Relaxed surfaces of Cu2ZnGeTeS3 (Cm)

Miller indices refer to the conventional cell with roughly a = 7.9 Å, b = 7.8 Å, c = 6.8 Å, beta = 125.0°. A slab's termination, or an adsorbate's site, needn't be the most stable one. Unless it was free, the lattice is the bulk crystal's, which may come from another functional.

A (001) slab (6 Cu, 3 Ge, 9 S, 3 Te and 3 Zn atoms), relaxed in r2SCAN+rVV10 with the first 12 atoms held:
24
Lattice="5.4346 0 0 -0.095 5.4338 0 0 0 30.6666" pbc="T T F"
Cu 1.45 1.576 12.599
Cu 3.789 3.957 12.599
S 2.722 0.097 13.783
S 5.29 2.711 13.783
Zn 1.149 4.212 15.092
Ge 4.069 1.342 15.152
S 5.354 0.08 16.516
Te 2.614 2.772 16.685
Cu 1.074 1.284 18.068
Cu 4.074 4.337 18.068
S 2.575 0.038 19.252
S 5.346 2.858 19.252
Cu 4.061 4.061 8.077
S 2.563 0.006 8.276
S 0.179 2.639 8.279
Zn 3.976 1.439 9.583
Ge 1.341 4.024 9.67
S 2.64 2.753 11.039
Te 5.422 0.008 11.236
Zn 3.954 1.463 20.598
Ge 1.262 4.099 20.61
S 2.356 2.61 21.889
Te 0.146 0.225 22.335
Cu 3.808 4.003 22.442

A (021) slab (8 Cu, 4 Ge, 12 S, 4 Te and 4 Zn atoms), relaxed in r2SCAN+rVV10 with the first 16 atoms held:
32
Lattice="6.665 0 0 -0.0736 7.7522 0 0 0 24.6028" pbc="T T F"
Zn 4.209 1.847 10.311
Cu 1.19 3.88 10.256
Ge 4.22 5.941 10.346
Cu 0.957 0.002 10.643
S 5.395 0.001 11.125
S 2.05 5.832 11.067
S 2.004 1.956 11.186
Te 5.496 3.914 11.221
Zn 1.995 5.703 13.437
Cu 5.641 7.736 13.381
Ge 2.079 2.044 13.472
Cu 5.408 3.857 13.768
S 6.575 1.936 14.192
Te 3.356 0.017 14.347
S 3.181 3.856 14.251
S 6.455 5.811 14.311
Ge 6.323 2.187 6.718
Cu 3.437 0.1 7.754
Zn 6.442 5.725 7.833
Cu 3.078 3.889 7.893
Te 0.97 0.2 7.969
S 4.319 2.073 7.985
S 0.901 3.812 7.955
S 4.152 5.835 8.055
Zn 6.465 1.817 16.623
Cu 3.429 3.812 16.567
Ge 6.484 5.881 16.625
Cu 3.154 7.716 16.897
S 4.27 1.888 17.249
S 4.33 5.784 17.244
S 0.891 7.686 17.375
Te 1.058 3.877 17.678

A (130) slab (10 Cu, 5 Ge, 15 S, 5 Te and 5 Zn atoms), relaxed in r2SCAN+rVV10 with the first 14 atoms held:
40
Lattice="6.6669 0 0 -0.0159 10.2716 0 0 0 25.6583" pbc="T T F"
Te 1.113 3.723 10.901
Cu 6.65 9.645 10.962
S 2.083 0.164 11.453
Ge 1.023 6.09 11.847
S 3.171 6.738 12.106
Cu 2.216 2.151 12.579
S 4.3 3.064 12.767
Zn 3.066 8.909 12.973
Cu 4.433 5.279 13.32
Te 5.547 9.629 13.26
S 6.516 6.07 13.812
Ge 5.473 1.724 14.205
S 0.954 2.373 14.464
Cu 6.65 8.057 14.937
S 0.948 5.231 7.187
Ge 5.977 3.726 7.595
S 2.277 1.545 7.896
Te 3.414 8.176 8.236
Cu 0.156 1.579 8.342
Cu 2.163 3.759 8.52
Zn 1.209 6.926 8.643
S 4.342 4.527 9.098
Ge 3.172 0.181 9.426
S 5.355 0.838 9.796
Cu 4.338 6.613 10.09
S 6.512 7.422 10.411
Zn 5.241 3.041 10.654
S 2.032 9.049 15.004
Zn 0.774 4.565 15.467
Te 3.306 5.283 15.681
Cu 1.988 0.897 15.883
S 4.349 1.706 16.186
Ge 3.138 7.722 16.461
Cu 4.967 3.756 16.815
S 5.32 8.206 16.874
Zn 5.818 0.159 17.07
S 0.126 4.592 17.635
Cu 0.224 6.787 17.642
Te 1.382 0.336 18.308
S 1.863 8.104 18.338

A (31-1) slab (10 Cu, 5 Ge, 15 S, 5 Te and 5 Zn atoms), relaxed in r2SCAN+rVV10 with the first 15 atoms held:
40
Lattice="6.665 0 0 0.0973 10.123 0 0 0 26.0424" pbc="T T F"
Cu 5.408 3.082 10.905
S 4.361 7.099 11.359
Ge 6.531 6.472 11.731
Te 5.496 0.745 11.917
Cu 1.287 9.96 12.25
S 6.455 4.321 12.51
Zn 1.995 3.471 12.739
S 0.967 7.877 13.116
Cu 3.194 7.43 13.299
S 2.05 1.324 13.753
Ge 4.22 0.697 14.125
Te 3.282 5.092 14.311
Cu 5.641 4.185 14.644
S 4.241 8.669 14.904
Zn 6.446 7.819 15.133
Te 3.465 2.767 7.138
S 4.112 5.115 7.672
Cu 5.201 1.263 8.071
S 5.256 9.21 8.07
Zn 6.111 4.882 8.644
S 6.643 2.694 8.997
Cu 0.515 9.157 9.098
Ge 2.168 2.178 9.382
Te 1.114 6.623 9.458
Cu 3.513 5.606 9.843
S 2.081 0.024 10.113
Zn 4.435 9.21 10.168
S 3.193 3.567 10.797
S 5.352 2.091 15.523
Cu 0.959 1.614 15.767
S 6.563 5.642 16.108
Ge 2.083 5.013 16.579
Te 1.008 9.394 16.796
Zn 3.837 1.766 17.226
Cu 3.381 8.416 17.161
S 1.875 2.93 17.394
Cu 5.084 6.361 17.554
S 2.996 6.335 18.111
Ge 5.8 8.524 18.472
S 4.163 10.075 18.581

A (22-3) slab (12 Cu, 6 Ge, 18 S, 6 Te and 6 Zn atoms), relaxed in r2SCAN+rVV10 with the first 16 atoms held:
48
Lattice="5.4346 0 0 0.2803 15.4814 0 0 0 24.1928" pbc="T T F"
S 2.713 4.772 11.03
Zn 1.661 14.426 10.969
S 2.706 0.872 11.057
Ge 1.366 6.621 11.12
Cu 1.36 10.8 11.067
S 2.955 12.44 11.103
Te 2.82 8.715 11.194
Cu 1.551 2.821 11.304
Zn 4.191 4.763 12.889
S 5.523 10.59 12.95
Cu 3.89 1.137 12.986
S 5.484 2.776 13.023
S 5.516 6.69 12.976
Ge 4.176 12.439 13.039
Te 5.63 14.533 13.113
Cu 4.361 8.639 13.224
S 2.904 4.912 6.911
Te 2.932 12.547 6.865
S 2.853 0.842 7.34
S 2.818 8.585 7.287
Zn 2.047 3.01 7.617
Cu 1.891 6.622 7.821
Cu 1.849 14.577 7.846
Ge 1.924 10.503 7.876
Cu 3.776 4.934 8.981
Zn 4.353 8.504 9.088
Cu 4.189 12.465 9.148
Ge 4.066 0.797 9.216
Te 5.428 2.959 9.249
S 5.55 6.536 9.202
S 5.548 10.587 9.152
S 5.555 14.341 9.166
S 2.571 0.896 14.853
Cu 1.265 7.044 14.91
S 2.825 8.685 14.879
S 2.838 12.515 14.869
Ge 1.316 2.798 14.955
Zn 1.431 10.549 14.965
Te 2.758 4.93 15.096
Cu 1.613 14.432 15.272
Zn 4.384 0.818 16.305
Cu 4.49 12.814 16.304
Cu 4.831 4.866 16.542
S 0.103 2.768 16.817
S 5.476 6.933 16.79
Ge 3.857 8.557 17.015
S 5.682 14.483 17.064
Te 5.552 10.676 17.192

A (011) slab (10 Cu, 5 Ge, 15 S, 5 Te and 5 Zn atoms), relaxed in r2SCAN+rVV10 with the first 16 atoms held:
40
Lattice="7.7526 0 0 -3.813 9.3779 0 0 0 25.2161" pbc="T T F"
S 3.927 2.286 11.285
Cu 0.071 4.93 11.298
Te 0.015 2.385 11.422
Cu 3.947 4.547 11.573
Zn 2.133 7.74 12.35
S 2.003 5.371 12.44
S -1.873 5.488 12.355
Ge -1.961 7.775 12.399
Cu 3.947 1.836 13.519
S 3.99 8.57 13.506
Te 0.078 8.668 13.643
Cu 0.071 1.453 13.794
S 2.003 2.394 14.577
Zn -1.744 4.645 14.571
Ge 1.915 4.681 14.62
S 5.879 2.276 14.661
Ge 1.828 4.433 7.431
S 2.137 2.088 7.838
Cu 0.031 1.887 7.862
S 5.669 2.023 8.036
Zn 5.976 4.26 8.565
S 0.16 5.305 9.002
Te 3.788 5.419 9.025
Cu 3.924 7.825 9.625
Cu 0.028 7.39 9.66
Zn 2.081 1.52 10.052
S 1.911 8.516 10.12
Ge 5.717 1.419 10.215
S -1.831 8.499 10.225
S 0.104 5.579 15.637
Cu 3.974 8.049 15.74
Te 3.931 5.469 16.037
Cu 0.064 7.9 16.067
S 2.039 8.636 16.717
Zn 2.095 1.41 16.831
S -1.892 8.511 16.778
Ge 5.706 1.49 16.855
Cu 0.11 4.134 17.188
S 3.948 2.28 17.85
Te -0.014 2.077 18.391

A (31-3) slab (12 Cu, 6 Ge, 18 S, 6 Te and 6 Zn atoms), relaxed in r2SCAN+rVV10 with the first 18 atoms held:
48
Lattice="6.7401 0 0 -2.2657 11.8523 0 0 0 26.234" pbc="T T F"
Ge 0.892 0.833 11.017
S 0.945 8.777 11.173
Cu 2.216 10.622 11.589
S 4.307 6.875 11.712
Zn -1.296 8.956 11.824
Te 1.061 5.138 12.307
Cu 2.216 7.404 12.475
S 4.307 3.342 12.685
Ge 5.366 5.34 13.039
S 0.945 1.432 13.195
Cu 2.216 3.277 13.611
S 2.041 11.382 13.734
Zn 5.444 1.611 13.846
Te -1.204 9.646 14.329
Cu 2.216 0.059 14.496
S 2.041 7.849 14.706
Ge 3.1 9.847 15.061
S 5.419 5.939 15.217
S 3.294 11.276 6.916
S -0.201 9.497 7.775
Zn 1.389 11.082 8.028
Te 3.27 7.687 8.109
Cu 6.111 0.985 8.246
Cu 4.356 10.005 8.457
S -0.257 6.059 8.71
S 3.187 4.251 8.804
Ge 0.856 7.959 9.002
Cu 4.328 5.906 9.636
Zn 1.107 4.475 9.721
S -0.22 2.411 9.802
Te 3.346 0.742 10.208
Cu 4.205 3.198 10.417
S 4.316 10.659 10.7
S 2.015 4.068 15.742
Cu -0.043 7.802 15.762
Zn 3.211 6.062 15.89
Te 5.386 2.41 16.368
S 2.064 0.604 16.736
Cu 0.014 4.613 16.695
Cu 6.633 0.373 16.999
S 3.145 10.385 17.276
Zn 0.853 10.596 17.348
Ge 2.947 2.761 17.531
Cu 4.224 8.552 17.896
S -0.308 8.719 17.925
Ge 0.777 6.68 18.054
Te 3.335 6.357 18.55
S -0.619 5.226 18.799

A (12-1) slab (14 Cu, 7 Ge, 21 S, 7 Te and 7 Zn atoms), relaxed in r2SCAN+rVV10 with the first 21 atoms held:
56
Lattice="6.7401 0 0 -2.3227 14.7076 0 0 0 25.4603" pbc="T T F"
S -2.155 13.718 11.3
Te 1.147 2.629 11.42
S 2.376 6.44 11.424
S 3.472 10.092 11.354
Cu 4.467 5.531 11.614
Zn -1.027 9.515 11.704
Ge 3.583 1.979 11.814
Cu -0.065 13.129 12.017
S 4.642 3.674 12.929
S 3.529 0.048 12.983
Te -1.118 7.292 13.05
S 0.11 11.103 13.053
Cu 2.201 10.194 13.243
Zn 3.448 14.178 13.333
Ge 1.317 6.643 13.443
Cu -0.008 3.085 13.647
S 1.264 4.711 14.613
S 2.376 8.338 14.558
S 0.167 1.059 14.682
Te 3.356 11.956 14.679
Cu 2.258 0.15 14.872
S 1.106 1.064 7.798
Cu -1.78 13.726 7.956
S 2.659 5.031 8.137
Te 3.259 7.439 8.057
S 4.398 11.664 8.166
Ge -0.736 7.175 8.317
Zn 2.948 0.503 8.877
Cu -0.472 10.847 8.979
Cu 4.259 3.946 9.2
Te 1.058 12.734 9.648
S 4.631 1.812 9.8
S 5.856 5.38 9.789
S 0.12 8.919 9.77
Cu 0.159 0.807 9.85
Zn 1.354 4.858 10.035
Ge 3.494 12.047 10.171
Cu 2.346 8.419 10.257
Zn 3.457 3.985 15.01
Ge -0.928 11.271 15.017
Cu 4.496 7.687 15.318
S 0.363 12.841 16.038
S 4.677 5.594 16.214
S -0.85 9.354 16.182
Cu 0.07 4.79 16.535
Te 3.201 1.94 16.648
Ge 5.727 1.44 16.695
Zn 1.388 8.762 16.754
Zn -1.249 13.959 16.998
Cu 2.782 12.305 17.182
Cu 4.144 9.347 17.455
S 0.234 2.891 17.702
Ge 3.829 6.918 17.9
S 3.593 14.238 18
Te 1.238 6.506 18.072
S 2.351 10.336 18.094

A (132) slab (14 Cu, 7 Ge, 21 S, 7 Te and 7 Zn atoms), relaxed in r2SCAN+rVV10 with the first 21 atoms held:
56
Lattice="10.1756 0 0 -2.814 9.7748 0 0 0 25.5401" pbc="T T F"
S 7.275 6.762 10.831
Ge -1.413 5.032 11.009
Te 3.728 7.958 11.072
Cu 5.23 5.926 11.405
S -0.026 9.265 11.551
Zn 1.319 7.327 11.82
Cu -2.193 8.648 11.915
S 9.353 0.635 12.001
S 5.771 1.798 12.455
Ge 7.26 0.069 12.632
Te 2.225 2.994 12.695
Cu 3.727 0.962 13.029
S 8.646 4.301 13.174
Zn -0.184 2.364 13.443
Cu 6.479 3.684 13.539
S 5.036 5.446 13.625
S 1.454 6.609 14.079
Ge 2.942 4.88 14.256
Te -2.093 7.805 14.319
Cu -0.59 5.773 14.652
S 4.329 9.112 14.798
S 6.434 5.782 7.249
S 2.936 6.925 7.571
Te -0.655 8.265 7.61
Ge 4.573 5.665 8.213
S 5.762 9.384 8.455
Cu 1.022 6.684 8.597
Zn 7.17 7.61 8.56
S 4.933 0.85 8.694
Cu 3.616 8.9 8.681
S 1.415 1.92 9.21
Te 8.132 3.235 9.272
Ge 2.875 0.256 9.357
Cu 9.541 1.097 9.754
S 4.284 4.364 9.99
Zn 5.794 2.438 10.133
Cu 2.095 3.759 10.262
S 0.719 5.566 10.454
Zn 5.669 7.182 15.082
S 3.628 0.35 15.209
Cu 2.231 8.234 15.557
S 0.041 1.757 15.729
Cu 8.172 1.006 15.752
Ge -1.344 9.752 15.828
Zn 4.247 2.357 16.081
Te 6.69 2.962 16.129
S 2.858 4.184 16.436
Cu 0.658 3.759 16.459
S -0.75 5.369 16.922
Cu 3.585 6.092 17.278
S 5.797 6.452 17.289
Zn 0.146 7.344 17.659
Cu 7.095 8.051 17.783
Ge 7.362 4.783 18.027
S -1.315 9.212 18.003
Te 2.472 8.114 18.122

A (11-2) slab (8 Cu, 4 Ge, 12 S, 4 Te and 4 Zn atoms), relaxed in r2SCAN+rVV10 with the first 11 atoms held:
32
Lattice="5.4346 0 0 -2.5297 9.8522 0 0 0 26.0436" pbc="T T F"
S 2.801 4.466 11.219
Cu 1.646 6.329 11.841
S 2.808 8.296 11.953
Ge 3.991 0.239 12.4
Te 0.01 2.279 12.881
Cu 3.985 4.349 13.162
S 0.145 5.95 13.518
Zn -1.149 7.925 13.773
S 0.176 9.798 14.235
Cu 1.551 1.809 14.857
S 2.713 3.776 14.969
S 3.035 5.095 7.525
S 3.039 9.143 7.86
Cu 1.449 3.777 8.059
Zn 2.166 7.156 8.232
S -0.137 2.727 9.005
Cu 4.358 0.562 9.118
Ge 4.195 4.696 9.428
Te 0.101 6.849 9.832
Cu -1.594 8.817 9.955
S 2.68 0.537 10.537
Zn 1.497 2.556 10.766
Ge 1.359 5.548 15.409
Te 2.76 7.646 15.886
Cu 1.167 9.669 16.326
S -0.065 1.456 16.482
Zn 4.148 3.569 16.888
S 0.227 5.25 17.286
Cu -0.68 7.265 17.298
Ge 1.792 1.175 17.676
S 0.072 9.077 18.231
Te 2.784 3.011 19.022

A (13-2) slab (12 Cu, 6 Ge, 18 S, 6 Te and 6 Zn atoms), relaxed in r2SCAN+rVV10 with the first 18 atoms held:
48
Lattice="6.665 0 0 2.0666 12.0611 0 0 0 26.1483" pbc="T T F"
S 5.395 0.23 10.982
Cu 1.19 4.202 11.148
S 2.004 2.102 11.548
Ge 4.22 6.169 11.769
Te 5.496 3.984 12.09
S 2.05 5.878 12.437
Cu 7.548 7.843 12.526
Zn 4.135 9.712 12.684
S 5.321 7.718 12.991
Cu 7.781 11.69 13.157
S 1.93 9.59 13.557
Ge 2.079 1.596 13.778
Te 5.422 11.472 14.099
S 6.575 1.304 14.446
Cu 5.408 3.27 14.535
Zn 1.995 5.138 14.693
S 3.181 3.144 15
Cu 5.641 7.116 15.166
Ge 6.275 3.314 7.281
S 6.342 11.312 7.591
Te 0.693 0.927 7.725
Cu 3.173 1.088 7.897
S 4.14 2.986 8.446
S 0.845 4.641 8.905
Cu 3.031 4.821 8.9
Zn 6.386 6.508 9.258
S 4.113 6.672 9.525
Ge 6.312 10.813 9.69
Cu 3.431 8.744 9.76
Te 7.619 8.595 10.001
Cu 0.871 0.574 10.232
S 4.181 10.632 10.504
Zn 4.193 2.22 10.636
S 6.473 4.99 15.623
Ge 2.05 9.183 15.756
Te 3.264 6.93 16.18
S 6.521 8.897 16.365
Cu 5.121 10.937 16.582
Zn 6.4 0.564 16.73
S 2.98 10.611 17.123
Cu 3.33 2.436 17.195
S 4.272 0.452 17.469
Zn 7.175 7.232 17.643
Ge 6.329 4.233 17.86
Cu 2.689 5.627 18.236
Te 1.02 2.138 18.354
S 4.224 4.07 18.512
S 7.339 5.772 19.239

A (221) slab (12 Cu, 6 Ge, 18 S, 6 Te and 6 Zn atoms), relaxed in r2SCAN+rVV10 with the first 16 atoms held:
48
Lattice="5.4346 0 0 -0.0998 15.3563 0 0 0 24.2451" pbc="T T F"
Cu 1.175 0.835 11
S 5.338 2.716 11.222
Zn 1.381 4.575 11.244
Te 5.35 6.72 11.151
Cu 1.456 8.749 11.24
S -0.045 10.467 11.296
Ge 1.176 12.403 11.31
S 5.326 14.26 11.252
Cu 3.795 10.42 12.935
Te 2.635 0.949 13.086
Cu 4.175 2.978 13.175
S 2.674 4.696 13.231
Ge 3.896 6.632 13.245
S 2.611 8.489 13.187
S 2.523 12.302 13.157
Zn 4.001 14.16 13.179
Te 5.28 2.82 7.1
S 5.24 14.295 7.138
S 0.061 6.685 7.244
S 5.251 10.318 7.307
Cu 0.555 12.33 7.721
Zn 1.081 0.643 7.914
Cu 1.055 4.858 7.934
Ge 0.924 8.545 7.961
Cu 4.002 6.607 8.992
Te 2.607 12.565 9.182
Cu 4.337 14.532 9.191
Ge 4.008 2.818 9.329
S 2.739 4.711 9.341
S 2.691 8.481 9.306
S 2.834 0.869 9.4
Zn 4.066 10.47 9.354
Te 5.27 10.576 15.039
S 5.408 2.797 15.091
S 5.231 6.433 15.072
Zn 1.187 8.279 15.109
Ge 1.161 0.859 15.179
Cu 1.386 4.653 15.178
S -0.089 14.235 15.154
Cu 1.53 12.507 15.306
Ge 3.126 10.69 16.413
Cu 3.527 14.308 16.424
Zn 3.548 2.882 16.495
Cu 3.572 6.856 16.511
S 2.489 0.834 16.961
S 2.432 8.649 17.05
S 2.551 12.565 17.371
Te 2.42 4.882 17.513

A (13-2) slab (12 Cu, 6 Ge, 18 S, 6 Te and 6 Zn atoms), relaxed in r2SCAN+rVV10 with the first 18 atoms held:
48
Lattice="6.665 0 0 2.0666 12.0611 0 0 0 26.0924" pbc="T T F"
S 6.455 5.016 10.926
Ge 2.006 9.083 11.148
Te 3.282 6.898 11.468
S 6.501 8.791 11.816
Cu 5.335 10.757 11.905
Zn 6.52 0.564 12.063
S 3.107 10.631 12.37
Cu 3.501 2.542 12.536
S 4.315 0.442 12.935
Ge 6.531 4.51 13.157
Te 1.142 2.325 13.477
S 4.361 4.218 13.825
Cu 3.194 6.183 13.914
Zn 6.446 8.052 14.072
S 7.632 6.058 14.379
Cu 3.427 10.03 14.545
S 4.241 7.93 14.944
Ge 6.457 11.997 15.166
Te 5.846 3.763 6.941
S 2.25 5.61 7.873
Ge 4.479 5.483 8.015
S 5.588 7.497 8.178
Cu 7.825 7.476 8.337
Ge 1.998 1.815 8.728
Zn 4.337 9.308 8.814
S 2.017 9.505 8.9
Cu 7.898 11.59 9.164
Te 5.398 11.536 9.341
Cu 5.323 3.478 9.462
S 6.584 1.462 9.884
Zn 1.986 5.001 10.158
S 3.245 3.072 10.364
Cu 5.635 7.153 10.474
Te 7.742 9.789 15.504
S 4.286 11.749 15.832
Cu 1.059 1.711 15.984
Zn 4.199 3.697 16.172
S 5.423 1.58 16.315
Cu 1.302 5.492 16.632
S 2.085 3.433 16.908
Ge 4.361 7.416 17.205
Te 5.606 5.23 17.732
S 2.209 7.216 17.777
Cu 6.065 0.305 17.891
Zn 3.986 10.627 17.907
Cu 7.777 9.215 18.003
S 5.471 8.976 18.371
S 2.187 10.859 19.182

A (31-2) slab (10 Cu, 5 Ge, 15 S, 5 Te and 5 Zn atoms), relaxed in r2SCAN+rVV10 with the first 15 atoms held:
40
Lattice="6.665 0 0 -0.1709 10.1704 0 0 0 25.8017" pbc="T T F"
Te 0.998 7.928 10.961
Zn 0.145 3.498 11.086
S 2.35 4.263 11.524
Cu 1.257 0.128 11.895
S 3.484 0.573 12.081
Ge 2.275 6.336 12.491
S 4.444 7.043 12.67
Cu 3.164 2.66 12.939
Te 5.523 3.537 13.344
Zn 4.499 9.278 13.468
S 0.039 10.042 13.907
Cu 5.611 5.908 14.277
S 1.173 6.352 14.464
Ge 0.134 1.945 14.874
S 2.304 2.652 15.053
S 1.263 9.22 6.998
Ge 6.547 6.038 7.907
S 2.118 5.665 7.989
Cu 6.153 8.543 7.987
Te 3.296 2.03 8.337
Cu 1.167 0.549 8.539
Zn 2.319 7.9 8.534
S 4.428 8.605 9.3
Cu 3.286 4.357 9.437
S 5.521 4.839 9.641
Ge 4.517 0.613 10.061
S 0.057 1.27 10.303
Cu 5.364 6.888 10.57
Cu 0.905 8.446 15.349
Te 3.308 9.221 15.79
Zn 2.354 4.87 16.021
S 4.585 5.683 16.305
Cu 3.336 1.41 16.673
S 5.578 1.936 16.792
Cu 5.912 4.141 17.172
S 0.08 8.425 17.473
Ge 4.496 7.677 17.701
Zn 0.494 0.481 17.766
Te 1.385 4.241 18.423
S 2.137 1.845 18.558

A (100) slab (8 Cu, 4 Ge, 12 S, 4 Te and 4 Zn atoms), relaxed in r2SCAN+rVV10 with the first 16 atoms held:
32
Lattice="6.6669 0 0 0 7.6182 0 0 0 24.7162" pbc="T T F"
Cu 2.216 2.14 10.31
Cu 2.216 5.478 10.31
Zn 5.299 0 10.372
Ge 5.473 3.809 10.516
Te 1.113 0 11.147
S 4.3 1.977 11.227
S 0.954 3.809 11.214
S 4.3 5.641 11.227
Cu 4.433 1.669 13.489
Cu 4.433 5.95 13.489
Zn 0.849 3.809 13.552
Ge 1.023 0 13.696
Te 3.33 3.809 14.326
S 3.171 0 14.394
S 6.516 1.832 14.406
S 6.516 5.786 14.406
Ge 3.234 0 6.793
Cu 6.662 1.573 7.83
Cu 6.662 6.045 7.83
Zn 3 3.809 7.889
Te 5.549 3.809 7.876
S 2.134 1.759 8.02
S 2.134 5.86 8.02
S 5.204 0 8.065
Zn 3.171 0 16.844
Cu 6.574 2.155 16.767
Cu 6.574 5.463 16.767
Ge 3.204 3.809 16.915
S 2.069 1.987 17.565
S 5.352 3.809 17.638
S 2.069 5.631 17.565
Te 5.575 0 17.795
